Relaxed surfaces of PbO (P4/nmm)

Miller indices refer to the conventional cell with roughly a = 4.0 Å, c = 5.0 Å. A slab's termination, or an adsorbate's site, needn't be the most stable one. Unless it was free, the lattice is the bulk crystal's, which may come from another functional.

A (001) slab (6 O and 6 Pb atoms), relaxed in r2SCAN+rVV10:
12
Lattice="3.9785 0 0 0 3.9785 0 0 0 26.8154" pbc="T T F"
Pb 1.989 0 7.19
O 0 0 8.38
O 1.989 1.989 8.38
Pb 0 1.989 9.567
Pb 1.989 0 12.223
O 0 0 13.408
O 1.989 1.989 13.408
Pb 0 1.989 14.592
Pb 1.989 0 17.248
O 0 0 18.436
O 1.989 1.989 18.436
Pb 0 1.989 19.625
